Relaxed point defects in Ba3InScO5Cu2Te2 (Cmce)

Each is one defect in a periodic cell, named by the atoms that it adds and removes. Nearby atoms may have rearranged, and its site needn't be the most stable one. Unless it was free, the lattice is the bulk crystal's, which may come from another functional.

One Sc vacancy (Ba24Cu16In8O40Sc7Te16, charge -3), relaxed in r2SCAN:
111
Lattice="12.0574 0 0 0 0 12.0579 3.0144 -14.5724 0" pbc="T T T"
O 7.589 -9.581 0.044
O 7.525 -4.952 0.018
O 10.533 -4.937 0.014
Cu 4.395 -0.013 0.041
O 4.532 -9.578 0.066
O 10.529 -9.601 0.051
O 13.577 -9.589 0.066
Cu 10.506 -0.005 0.055
Te 9.073 -13.095 1.501
Te 3.068 -13.045 1.5
Ba 12.068 -11.271 1.521
Ba 6.058 -11.248 1.524
Sc 9.059 -9.268 1.544
Sc 3.025 -9.249 1.536
O 3.013 -7.328 1.534
Ba 5.956 -7.296 1.5
Ba 12.134 -7.3 1.501
In 3.004 -5.242 1.46
In 9.035 -5.242 1.487
Ba 5.987 -3.309 1.488
Ba 12.049 -3.309 1.496
Te 2.966 -1.617 1.51
Te 9.001 -1.545 1.517
O 9.06 -7.324 1.575
O 4.562 -9.584 2.987
O 7.566 -9.619 3.009
O 10.557 -9.63 3.004
O 13.552 -9.598 2.988
O 1.485 -5.005 2.962
O 4.522 -5.007 2.964
O 7.554 -4.919 3.001
O 10.508 -4.916 3.011
Cu 4.461 -0.01 2.967
Cu 10.574 -0.002 2.964
Cu 1.55 -0.02 3.066
Cu 7.565 -0.015 3.112
O 6.148 -7.339 4.398
O 11.957 -7.343 4.387
Te 6.061 -13.018 4.529
Te 12.116 -13.041 4.546
Ba 9.068 -11.267 4.494
Ba 3.034 -11.196 4.477
Sc 6.053 -9.271 4.482
Sc 12.062 -9.273 4.477
In 6.098 -5.238 4.477
In 11.971 -5.243 4.477
Te 5.972 -1.56 4.52
Te 12.033 -1.537 4.539
Ba 9.048 -7.311 4.597
Ba 9.024 -3.302 4.581
Ba 2.995 -3.45 4.652
Ba 3.015 -7.06 4.781
O 1.368 -5.085 5.906
O 4.638 -5.09 5.901
Cu 10.503 -14.57 5.971
Cu 4.43 -14.482 5.988
O 4.586 -9.592 5.965
O 7.554 -9.59 5.962
O 10.561 -9.571 5.964
O 13.531 -9.586 5.96
Cu 7.593 -14.568 6.072
O 7.588 -5.011 6.07
O 10.472 -5.027 6.065
Cu 10.613 -0.009 6.14
Te 9.098 -12.979 7.531
Te 3.03 -12.903 7.543
Ba 6.073 -11.203 7.52
Ba 12.052 -11.187 7.521
In 3.029 -9.393 7.49
In 9.053 -9.323 7.503
O 3.023 -7.358 7.518
Ba 5.74 -7.072 7.532
Ba 12.359 -7.076 7.533
Te 8.996 -1.532 7.546
Te 2.956 -1.411 7.536
O 9.021 -7.26 7.577
Sc 9.03 -5.318 7.576
Ba 12.149 -3.457 7.553
Ba 5.888 -3.45 7.55
Cu 13.614 -14.565 8.955
Cu 7.558 -14.501 9.002
Cu 4.468 -14.502 9.096
O 4.553 -9.6 9.055
O 7.585 -9.62 9.078
O 10.528 -9.605 9.075
O 13.558 -9.577 9.063
O 7.559 -4.996 9.068
O 10.495 -5.006 9.075
Cu 7.503 -0.002 9.098
O 1.313 -5.072 9.199
O 4.686 -5.065 9.199
Ba 3.013 -7.074 10.224
Ba 2.995 -3.476 10.395
Te 6.046 -12.97 10.546
Te 12.11 -13.008 10.523
Ba 9.04 -7.367 10.477
Ba 9.02 -3.322 10.531
Te 12.022 -1.516 10.546
Ba 9.069 -11.276 10.583
Ba 3.029 -11.19 10.59
In 6.045 -9.348 10.587
In 12.062 -9.345 10.592
O 6.13 -7.278 10.619
O 11.943 -7.279 10.644
Sc 6.087 -5.321 10.582
Sc 11.974 -5.322 10.587
Te 5.958 -1.523 10.552
O 1.45 -5.023 12.05
O 4.553 -5.029 12.045
Cu 1.557 -0.005 12.007
Cu 7.586 -0.001 11.955

One In vacancy (Ba24Cu16In7O40Sc8Te16, charge -3), loosely relaxed in r2SCAN:
111
Lattice="12.0574 0 0 0 0 12.0579 3.0144 -14.5724 0" pbc="T T T"
O 4.524 -9.567 0.033
O 7.6 -9.596 0.015
O 10.517 -9.59 0.016
O 13.589 -9.551 0.026
Cu 7.501 -14.559 0.05
Cu 10.519 -0.005 0.109
Te 3.039 -12.968 1.507
Te 9.106 -13.03 1.504
Ba 6.072 -11.201 1.53
Ba 12.059 -11.189 1.529
Sc 3.03 -9.317 1.546
Sc 9.058 -9.251 1.534
O 3.025 -7.428 1.54
O 9.046 -7.329 1.509
Ba 5.76 -7.052 1.521
Ba 12.333 -7.055 1.523
In 9.032 -5.243 1.459
Ba 5.865 -3.457 1.487
Ba 12.164 -3.46 1.486
Te 8.996 -1.608 1.5
Te 2.957 -1.47 1.523
Cu 10.564 -0.008 2.903
Cu 7.554 -14.526 2.966
O 4.558 -9.574 3.037
O 7.577 -9.591 3.04
O 10.545 -9.582 3.039
O 13.561 -9.565 3.042
O 7.559 -5.016 3.004
O 10.5 -5.017 3.012
Cu 4.487 -14.536 3.072
Cu 7.569 -0.022 3.061
O 1.37 -5.077 3.157
O 4.634 -5.078 3.164
Ba 3.012 -7.061 4.278
Ba 9.045 -7.267 4.441
Ba 2.994 -3.44 4.424
Te 6.058 -13.024 4.537
Te 12.119 -13.041 4.51
Ba 9.068 -11.253 4.512
Ba 3.034 -11.192 4.537
Sc 6.055 -9.266 4.504
Sc 12.061 -9.262 4.506
Ba 9.02 -3.316 4.495
Te 5.984 -1.561 4.5
Te 12.014 -1.556 4.498
O 6.128 -7.338 4.594
O 11.977 -7.335 4.605
In 6.074 -5.238 4.614
In 11.993 -5.234 4.614
Cu 10.511 -14.56 5.941
O 4.584 -9.573 6.025
O 7.534 -9.599 6.001
O 10.586 -9.603 6.005
O 13.528 -9.59 6.02
Cu 1.462 0.001 5.971
O 1.51 -5.015 6.12
O 4.492 -5.031 6.117
O 7.574 -4.966 6.068
O 10.487 -4.967 6.063
Cu 4.55 -0.017 6.074
Cu 10.596 -0.007 6.083
Te 9.079 -13.031 7.548
Ba 6.06 -11.262 7.524
Ba 12.07 -11.276 7.523
In 3.021 -9.321 7.51
In 9.057 -9.336 7.502
Ba 5.962 -7.334 7.545
Ba 12.116 -7.339 7.543
Ba 5.985 -3.327 7.548
Te 2.971 -1.56 7.515
Te 8.997 -1.516 7.517
Te 3.062 -13.013 7.552
O 2.998 -7.26 7.576
O 9.046 -7.256 7.554
Sc 2.999 -5.318 7.58
Sc 9.031 -5.307 7.559
Ba 12.056 -3.32 7.553
Cu 7.494 -14.57 8.993
Cu 13.547 -14.56 8.993
O 4.561 -9.609 9.016
O 7.558 -9.598 9.042
O 10.558 -9.616 9.033
O 13.546 -9.621 9.02
O 1.474 -5.005 9.02
O 4.524 -5.011 9.022
O 7.553 -4.947 8.99
O 10.502 -4.938 8.993
Cu 1.548 -0.006 9.102
Cu 7.548 -0.001 9.122
O 6.11 -7.274 10.448
O 11.961 -7.273 10.431
Ba 3.033 -11.199 10.55
Sc 6.067 -5.318 10.472
Sc 11.993 -5.318 10.47
Ba 9.022 -3.322 10.531
Te 6.067 -12.971 10.551
Te 12.11 -13.005 10.57
Ba 9.068 -11.263 10.559
In 6.044 -9.341 10.585
In 12.063 -9.336 10.58
Ba 9.039 -7.331 10.598
Te 5.972 -1.523 10.56
Te 12.025 -1.503 10.568
Ba 2.992 -3.462 10.676
Ba 3.012 -7.068 10.844
O 1.316 -5.076 11.881
O 4.683 -5.073 11.877
Cu 4.537 -14.499 12.005
O 7.534 -5.021 11.99
O 10.521 -5.023 11.983
Cu 7.574 -0.004 12.008

One interstitial O atom (Ba24Cu16In8O41Sc8Te16, charge -2), loosely relaxed in r2SCAN:
113
Lattice="12.0574 0 0 0 0 12.0579 3.0144 -14.5724 0" pbc="T T T"
O 10.59 -9.25 0.004
O 4.511 -9.579 0.058
O 13.591 -9.57 0.055
Cu 10.505 -0.012 0.147
Te 9.109 -13.905 1.519
Ba 11.833 -11.199 1.548
Sc 9.049 -9.182 1.55
O 3.03 -7.334 1.522
Ba 11.997 -7.272 1.526
Ba 6.094 -7.218 1.524
O 9.012 -7.148 1.523
In 3.01 -5.239 1.467
In 9.021 -5.11 1.464
Ba 12.068 -3.398 1.481
Ba 5.98 -3.215 1.477
Te 9.079 -1.78 1.486
Te 2.887 -1.675 1.484
Te 3.066 -13.045 1.551
Ba 6.286 -11.192 1.561
O 9.04 -11.102 1.556
Sc 3.028 -9.287 1.551
Cu 10.421 -0.002 2.873
O 4.536 -9.563 3.041
O 13.568 -9.569 3.037
O 1.505 -5.052 3.024
O 4.488 -4.977 3.016
O 10.562 -5.023 3.047
O 7.495 -4.949 3.024
O 7.496 -9.25 3.085
O 10.614 -9.253 3.079
Cu 1.618 -0.009 3.073
Cu 4.306 -0.195 3.162
Cu 7.749 -0.292 3.257
Ba 9.058 -11.213 4.286
Ba 3.038 -11.226 4.51
Sc 6.02 -9.198 4.523
Sc 12.087 -9.225 4.534
Ba 9.029 -7.267 4.463
Ba 3.025 -7.239 4.507
Ba 2.962 -3.322 4.528
Te 11.998 -1.534 4.458
Te 12.105 -13.07 4.557
Te 6.077 -13.027 4.587
O 5.919 -7.257 4.607
In 6 -5.173 4.558
In 12.056 -5.22 4.575
Ba 9.036 -3.367 4.565
Te 5.977 -1.723 4.577
O 12.184 -7.29 4.669
Cu 10.411 -14.557 5.922
Cu 4.39 -14.556 5.973
O 7.52 -9.554 5.998
O 10.595 -9.598 6
O 13.557 -9.605 6.025
O 4.553 -9.55 6.033
O 7.556 -5.061 6.078
O 1.516 -4.95 6.079
O 4.444 -5.01 6.065
O 10.517 -5.018 6.082
Cu 4.66 -0.003 6.072
Cu 10.684 -0.009 6.165
Ba 12.062 -11.267 7.549
Ba 6.076 -11.224 7.545
In 9.06 -9.395 7.515
In 3.017 -9.341 7.519
Ba 6.035 -7.295 7.547
Ba 12.046 -7.311 7.545
Ba 6.004 -3.382 7.535
Ba 12.025 -3.299 7.54
Te 2.972 -1.481 7.502
Te 8.972 -1.51 7.494
Te 3.086 -12.958 7.598
Te 9.087 -12.992 7.598
O 9.08 -7.291 7.565
O 2.961 -7.248 7.569
Sc 9.038 -5.35 7.563
Sc 2.986 -5.299 7.562
Cu 13.528 -14.55 8.919
Cu 7.499 -14.556 9.038
O 4.476 -4.996 9.029
O 7.52 -5.049 9.02
O 10.547 -5.004 9.017
O 1.485 -4.946 9.018
O 4.524 -9.563 9.054
O 7.554 -9.572 9.075
O 10.559 -9.623 9.071
O 13.588 -9.604 9.061
Cu 4.576 -14.569 9.164
Cu 7.578 0 9.156
O 12.154 -7.225 10.405
Te 5.984 -1.664 10.421
O 5.917 -7.197 10.469
Sc 5.996 -5.26 10.518
Sc 12.057 -5.298 10.494
Ba 9.03 -3.368 10.479
Ba 2.972 -3.329 10.512
Te 11.99 -1.498 10.547
Te 12.122 -13.015 10.598
Te 6.075 -12.949 10.585
Ba 3.031 -11.242 10.62
In 6.013 -9.285 10.582
In 12.091 -9.305 10.573
Ba 3.023 -7.286 10.564
Ba 9.032 -7.32 10.605
Ba 9.077 -11.226 10.857
Cu 7.739 -0.276 11.811
Cu 4.322 -0.211 11.898
Cu 4.561 -14.563 12.003
O 1.482 -5.057 11.996
O 4.515 -4.989 12.005
O 7.469 -4.955 11.995
O 10.583 -5.023 11.978
O 7.52 -9.253 12.056

One interstitial O atom (Ba24Cu16In8O41Sc8Te16, charge -1, atomic moments summing to 0.7 μB), relaxed in r2SCAN:
113
Lattice="12.0574 0 0 0 0 12.0579 3.0144 -14.5724 0" pbc="T T T"
O 7.539 -9.324 0.014
O 10.586 -9.321 0.017
O 4.52 -9.566 0.063
O 13.601 -9.568 0.057
Cu 10.516 -0.003 0.153
Te 9.127 -13.691 1.525
Te 3.1 -13.042 1.54
O 9.052 -11.275 1.544
O 3.026 -7.326 1.532
Ba 6.078 -7.273 1.528
Ba 12.006 -7.29 1.528
O 9.029 -7.241 1.539
In 2.996 -5.24 1.469
In 9.016 -5.187 1.466
Ba 12.031 -3.377 1.479
Ba 5.972 -3.301 1.477
Te 9.027 -1.69 1.487
Te 2.874 -1.637 1.489
Ba 6.215 -11.196 1.551
Ba 11.926 -11.199 1.556
Sc 3.03 -9.274 1.552
Sc 9.057 -9.261 1.552
Cu 13.49 -14.568 2.871
O 4.544 -9.559 3.036
O 13.578 -9.565 3.038
O 1.487 -5.03 3.016
O 4.484 -4.987 3.019
O 7.495 -4.985 3.014
O 10.539 -5.028 3.036
O 7.516 -9.34 3.076
O 10.609 -9.334 3.069
Cu 4.299 -0.118 3.07
Cu 1.573 -0.006 3.14
Cu 7.744 -0.197 3.251
Ba 9.088 -11.211 4.365
Ba 3.047 -11.22 4.523
Sc 6.027 -9.219 4.526
Sc 12.091 -9.233 4.533
Ba 9.033 -7.292 4.474
Ba 3.018 -7.238 4.507
Ba 9.015 -3.364 4.549
Ba 2.959 -3.328 4.53
Te 5.959 -1.652 4.53
Te 11.973 -1.559 4.474
Te 12.134 -13.051 4.567
Te 6.091 -13.011 4.586
O 5.953 -7.278 4.585
O 12.154 -7.296 4.624
In 5.998 -5.197 4.559
In 12.045 -5.223 4.572
Cu 4.396 -14.557 5.916
Cu 10.415 -14.552 5.908
O 7.532 -9.559 5.998
O 10.6 -9.577 6.007
O 13.564 -9.582 6.022
O 4.563 -9.546 6.031
Cu 7.672 -14.569 6.092
O 1.511 -4.964 6.078
O 4.45 -5.009 6.064
O 7.542 -5.038 6.076
O 10.505 -5.013 6.074
Cu 10.683 -0.006 6.169
Ba 12.085 -11.25 7.548
In 9.065 -9.373 7.519
In 3.027 -9.335 7.521
Ba 6.037 -7.293 7.547
Ba 12.044 -7.292 7.543
Ba 5.99 -3.353 7.534
Ba 12.013 -3.305 7.544
Te 2.951 -1.478 7.496
Te 8.959 -1.505 7.492
Te 3.101 -12.982 7.591
Te 9.107 -12.989 7.593
Ba 6.079 -11.22 7.555
O 9.058 -7.275 7.573
O 2.975 -7.244 7.573
Sc 2.985 -5.297 7.564
Sc 9.03 -5.335 7.564
Cu 13.519 -14.551 8.907
Cu 7.487 -14.542 8.997
O 1.48 -4.958 9.025
O 4.479 -4.992 9.035
O 7.508 -5.028 9.025
O 10.534 -4.999 9.029
O 4.534 -9.561 9.055
O 7.567 -9.573 9.08
O 10.568 -9.603 9.069
O 13.597 -9.589 9.065
Cu 4.57 -14.567 9.18
Cu 10.597 -14.566 9.168
O 12.131 -7.229 10.434
O 5.94 -7.219 10.476
Sc 5.997 -5.285 10.515
Sc 12.048 -5.301 10.502
Ba 9.016 -3.365 10.495
Ba 2.959 -3.327 10.514
Te 5.968 -1.603 10.47
Te 11.97 -1.503 10.541
Te 6.098 -12.95 10.586
Te 12.144 -12.997 10.588
Ba 3.053 -11.235 10.607
In 6.025 -9.302 10.586
In 12.096 -9.307 10.579
Ba 3.017 -7.285 10.564
Ba 9.04 -7.34 10.597
Ba 9.083 -11.217 10.764
Cu 7.717 -0.183 11.817
Cu 4.557 -14.561 11.942
O 1.467 -5.036 12.007
O 4.509 -5 12.004
O 7.471 -4.997 12.008
O 10.562 -5.035 11.994
Cu 4.338 -0.177 11.971

One interstitial Te atom (Ba24Cu16In8O40Sc8Te17, charge -2), loosely relaxed in r2SCAN:
113
Lattice="12.0574 0 0 0 0 12.0579 3.0144 -14.5724 0" pbc="T T T"
O 4.51 -9.547 0.016
O 7.556 -9.465 0.002
O 10.531 -9.504 0.015
O 13.633 -9.543 0.017
Cu 7.672 -14.567 0.147
In 9.014 -5.353 1.429
In 3 -5.309 1.434
Ba 12.085 -3.504 1.45
Te 12.056 -14.401 1.528
Te 3.226 -12.867 1.529
Te 8.942 -12.748 1.527
Ba 6.04 -11.154 1.533
Ba 12.092 -11.154 1.541
Sc 3.035 -9.308 1.534
Sc 9.049 -9.321 1.542
O 3.05 -7.376 1.511
O 9.074 -7.408 1.55
Ba 6.056 -7.292 1.516
Ba 12.006 -7.314 1.518
Ba 5.92 -3.471 1.451
Te 8.991 -2.702 1.461
Te 2.942 -1.505 1.459
Cu 7.589 -14.559 2.862
O 4.53 -9.555 3.042
O 7.534 -9.491 3.049
O 10.558 -9.521 3.045
O 13.61 -9.544 3.042
O 1.532 -5.097 2.988
O 4.461 -5.061 2.997
O 7.42 -5.358 3.082
O 10.62 -5.321 3.081
Cu 1.452 -0.008 3.132
Cu 10.233 -14.199 3.336
Cu 13.901 -14.197 3.338
Te 11.957 -1.7 4.421
Te 6.01 -1.606 4.419
Te 6.105 -13.108 4.542
Ba 3.062 -11.241 4.548
Sc 6.011 -9.297 4.532
Sc 12.094 -9.317 4.525
Ba 2.99 -7.302 4.47
Ba 9.058 -7.3 4.453
Ba 2.982 -3.341 4.482
Ba 9.042 -11.193 4.553
O 12.177 -7.393 4.623
In 5.966 -5.311 4.575
In 12.075 -5.312 4.57
Ba 8.995 -3.5 4.551
Te 12.078 -12.854 4.702
O 5.858 -7.387 4.67
Cu 1.326 -0.011 5.822
Cu 10.43 -14.551 5.9
O 4.575 -9.667 6.027
O 7.5 -9.596 6.013
O 13.588 -9.569 6.008
O 10.586 -9.536 6.011
O 1.528 -5.013 6.044
O 4.456 -4.957 6.035
Cu 10.67 -0.002 5.965
O 7.518 -5.078 6.096
O 10.507 -5.102 6.091
Cu 4.674 -0.083 6.134
Ba 6.048 -11.344 7.53
Ba 12.099 -11.195 7.543
In 3.053 -9.353 7.502
In 9.038 -9.378 7.502
Ba 6.045 -7.367 7.513
O 3.077 -7.263 7.532
Ba 12.043 -7.343 7.519
Sc 9.013 -5.385 7.545
Sc 3.01 -5.311 7.537
Ba 12.023 -3.37 7.518
Ba 5.996 -3.335 7.516
Te 2.929 -1.537 7.453
Te 9.006 -1.486 7.46
Te 3.05 -13.11 7.589
Te 9.113 -13.029 7.587
O 8.993 -7.309 7.559
Cu 4.424 -0.005 8.911
O 4.544 -9.698 9.007
O 7.527 -9.617 9.025
O 13.63 -9.568 9.036
O 10.546 -9.543 9.031
O 7.482 -5.06 8.99
O 10.545 -5.086 8.995
O 1.505 -4.996 8.98
O 4.48 -4.932 8.985
Cu 13.43 -14.555 9.096
Cu 10.694 -14.557 9.173
Cu 1.577 -0.071 9.179
O 5.815 -7.328 10.295
O 12.178 -7.341 10.363
Ba 9.005 -3.475 10.428
Te 12.09 -12.765 10.469
Ba 3.072 -11.249 10.549
Ba 9.04 -11.196 10.542
In 6.018 -9.369 10.547
Ba 2.989 -7.362 10.545
Sc 5.976 -5.41 10.452
Sc 12.066 -5.415 10.464
Ba 2.985 -3.351 10.488
Te 11.969 -1.61 10.524
Te 6.001 -1.511 10.519
Te 6.104 -13.04 10.592
In 12.089 -9.407 10.562
Ba 9.07 -7.344 10.572
Cu 10.244 -14.207 11.749
Cu 13.913 -14.264 11.803
Cu 4.447 -14.557 11.924
O 7.398 -5.425 11.903
O 10.644 -5.381 11.91
O 1.501 -5.11 11.957
O 4.492 -5.079 11.952

One interstitial Te atom (Ba24Cu16In8O40Sc8Te17, charge -1, atomic moments summing to 0.7 μB), loosely relaxed in r2SCAN:
113
Lattice="12.0574 0 0 0 0 12.0579 3.0144 -14.5724 0" pbc="T T T"
O 13.623 -9.56 0.025
O 4.513 -9.549 0.023
O 7.563 -9.483 0.005
O 10.544 -9.542 0.025
Cu 7.639 -14.558 0.152
In 9.018 -5.386 1.438
In 2.993 -5.313 1.444
Te 12.069 -14.554 1.513
Te 3.21 -12.872 1.526
Te 8.97 -12.761 1.522
Ba 6.052 -11.168 1.537
Ba 12.099 -11.184 1.541
Sc 3.032 -9.313 1.535
Sc 9.057 -9.34 1.539
O 3.038 -7.378 1.524
O 9.093 -7.427 1.546
Ba 6.051 -7.312 1.516
Ba 12.015 -7.324 1.516
Ba 5.892 -3.458 1.453
Ba 12.108 -3.489 1.451
Te 8.977 -2.702 1.466
Te 2.931 -1.497 1.459
Cu 7.591 -14.554 2.85
O 4.534 -9.56 3.036
O 10.57 -9.558 3.032
O 13.601 -9.57 3.033
O 7.543 -9.507 3.048
O 7.449 -5.329 3.05
O 1.518 -5.087 2.995
O 4.467 -5.063 3.004
O 10.59 -5.285 3.052
Cu 1.458 -0.004 3.138
Cu 10.245 -14.195 3.335
Cu 13.908 -14.184 3.342
Te 11.95 -1.693 4.423
Te 5.997 -1.6 4.419
Te 6.122 -13.113 4.546
Ba 3.066 -11.239 4.546
Sc 6.017 -9.297 4.526
Sc 12.091 -9.32 4.516
Ba 2.996 -7.305 4.482
Ba 9.058 -7.316 4.458
Ba 2.98 -3.34 4.484
Ba 9.046 -11.205 4.554
O 5.887 -7.38 4.641
O 12.152 -7.391 4.58
In 5.98 -5.306 4.563
In 12.061 -5.313 4.557
Ba 8.997 -3.485 4.578
Te 12.094 -12.858 4.688
Cu 1.331 -0.007 5.823
Cu 10.43 -14.547 5.895
O 4.577 -9.651 6.022
O 7.506 -9.594 6.009
O 13.585 -9.562 6.002
O 10.588 -9.539 6.007
O 1.52 -5.018 6.043
O 4.461 -4.961 6.034
Cu 10.667 -0.003 5.985
O 7.518 -5.074 6.083
O 10.51 -5.099 6.076
Cu 4.672 -0.077 6.152
Te 2.914 -1.541 7.45
Ba 6.05 -11.335 7.529
Ba 12.098 -11.192 7.546
In 9.042 -9.377 7.501
In 3.052 -9.344 7.5
Ba 6.04 -7.368 7.519
O 3.074 -7.257 7.533
Ba 12.051 -7.347 7.524
Sc 9.015 -5.382 7.541
Sc 3.01 -5.309 7.539
Ba 12.015 -3.371 7.521
Ba 5.997 -3.337 7.524
Te 8.989 -1.484 7.453
Te 3.062 -13.1 7.585
Te 9.122 -13.033 7.592
O 9.002 -7.305 7.552
Cu 4.416 -0.008 8.908
Cu 13.432 -14.547 9.036
O 4.548 -9.675 9.008
O 7.532 -9.606 9.028
O 13.626 -9.554 9.038
O 10.548 -9.544 9.034
O 7.485 -5.071 8.992
O 10.541 -5.09 9
O 1.495 -5.01 8.992
O 4.485 -4.946 9
Cu 10.688 -14.561 9.174
Cu 1.576 -0.076 9.184
O 5.853 -7.318 10.344
O 12.144 -7.334 10.404
Ba 8.995 -3.466 10.405
Te 12.095 -12.774 10.472
Ba 3.073 -11.238 10.543
Ba 9.037 -11.2 10.538
Ba 2.995 -7.354 10.54
Sc 5.985 -5.399 10.468
Sc 12.057 -5.407 10.479
Ba 2.976 -3.352 10.496
Te 11.942 -1.594 10.524
Te 5.992 -1.507 10.526
Te 6.106 -13.037 10.594
In 6.023 -9.37 10.553
In 12.087 -9.406 10.566
Ba 9.07 -7.356 10.563
Cu 10.238 -14.188 11.741
Cu 13.906 -14.197 11.768
Cu 4.445 -14.554 11.915
O 7.427 -5.364 11.938
O 10.609 -5.32 11.936
O 1.492 -5.109 11.968
O 4.491 -5.084 11.964

One interstitial Ba atom (Ba25Cu16In8O40Sc8Te16, charge +2), loosely relaxed in r2SCAN:
113
Lattice="12.0574 0 0 0 0 12.0579 3.0144 -14.5724 0" pbc="T T T"
Cu 7.57 -14.463 0.037
Ba 11.159 -14.326 0.34
Te 2.866 -13.101 1.389
Te 8.857 -12.559 1.439
Ba 5.915 -11.141 1.423
Ba 12.069 -11.031 1.414
Sc 3.014 -9.208 1.461
Sc 9.014 -9.233 1.473
O 3.026 -7.296 1.472
Ba 6.07 -7.262 1.506
O 9.037 -7.295 1.479
Ba 12.04 -7.198 1.477
In 3.056 -5.242 1.462
In 9.078 -5.208 1.515
Ba 6.041 -3.428 1.537
Ba 12.208 -3.399 1.546
Te 3.07 -1.43 1.546
Te 9.236 -2.151 1.821
Cu 5.455 -0.197 2.458
O 10.557 -9.483 2.939
O 13.548 -9.521 2.913
O 4.488 -9.514 2.962
O 7.511 -9.453 2.967
O 1.566 -5.044 3.025
O 4.535 -5.019 3.021
Cu 1.276 -0.003 2.98
O 7.539 -5.098 3.079
O 10.597 -5.122 3.065
Cu 10.611 -0.115 3.064
Cu 7.966 -0.526 3.431
Cu 3.543 -0.464 3.894
Te 12.047 -13.011 4.346
Te 5.981 -12.711 4.439
Ba 2.98 -11.186 4.42
Sc 12.065 -9.201 4.411
Ba 9.048 -11.133 4.462
Sc 6.014 -9.251 4.463
Ba 3.021 -7.287 4.468
O 5.957 -7.324 4.538
Ba 9.048 -7.276 4.468
O 12.137 -7.3 4.469
In 6.027 -5.261 4.584
In 12.083 -5.246 4.573
Ba 3.005 -3.441 4.574
Te 12.075 -1.585 4.609
Te 5.945 -1.495 4.603
Ba 9.064 -3.497 4.734
Cu 1.744 -0.003 5.795
O 4.541 -9.572 5.938
O 13.579 -9.492 5.871
O 10.572 -9.449 5.899
Cu 10.704 -14.552 6.016
O 7.517 -9.5 5.956
Cu 10.413 0.001 5.985
Cu 7.372 -14.453 6.146
O 7.533 -5.064 6.135
O 10.563 -5.093 6.128
O 1.539 -5.018 6.081
O 4.51 -4.971 6.077
Te 3.102 -13.051 7.338
Ba 12.11 -11.121 7.282
Te 9.086 -12.94 7.383
In 3.043 -9.288 7.418
Ba 6.036 -11.196 7.489
In 9.058 -9.304 7.451
Ba 6.052 -7.298 7.523
Ba 12.073 -7.273 7.512
O 3.062 -7.216 7.506
O 9.035 -7.244 7.619
Sc 3.038 -5.29 7.57
Sc 9.051 -5.327 7.617
Ba 12.072 -3.358 7.568
Ba 6.018 -3.342 7.587
Te 2.972 -1.481 7.609
Te 9.042 -1.545 7.597
Cu 10.802 -0.083 8.82
Cu 7.651 -14.478 8.912
Cu 10.479 -14.487 8.922
O 10.602 -9.548 8.931
O 13.6 -9.475 8.924
O 4.572 -9.481 8.964
O 7.554 -9.538 8.994
O 1.542 -4.985 9.044
O 4.537 -4.978 9.053
O 7.552 -4.965 9.071
O 10.563 -5.003 9.071
Cu 4.354 -14.51 9.173
Te 12.242 -12.736 10.042
Ba 9.059 -11.152 10.427
Ba 3.098 -11.092 10.414
Te 6.057 -13.009 10.473
In 6.054 -9.283 10.525
In 12.085 -9.312 10.474
Ba 3.03 -7.259 10.505
O 6.045 -7.217 10.492
O 12.1 -7.232 10.471
Sc 6.054 -5.296 10.525
Sc 12.089 -5.3 10.518
Ba 3.06 -3.331 10.545
Ba 9.077 -7.288 10.566
Ba 9.066 -3.404 10.562
Te 12.06 -1.701 10.599
Te 6.039 -1.439 10.56
Cu 14.161 -14.028 11.203
Cu 4.561 -14.548 11.938
O 4.487 -9.475 12.016
O 7.555 -9.491 12.031
O 10.523 -9.471 11.995
O 13.619 -9.509 11.991
O 10.637 -5.05 12.049
O 1.536 -5.011 12.008
O 4.579 -4.982 12.023
O 7.524 -5.029 12.042
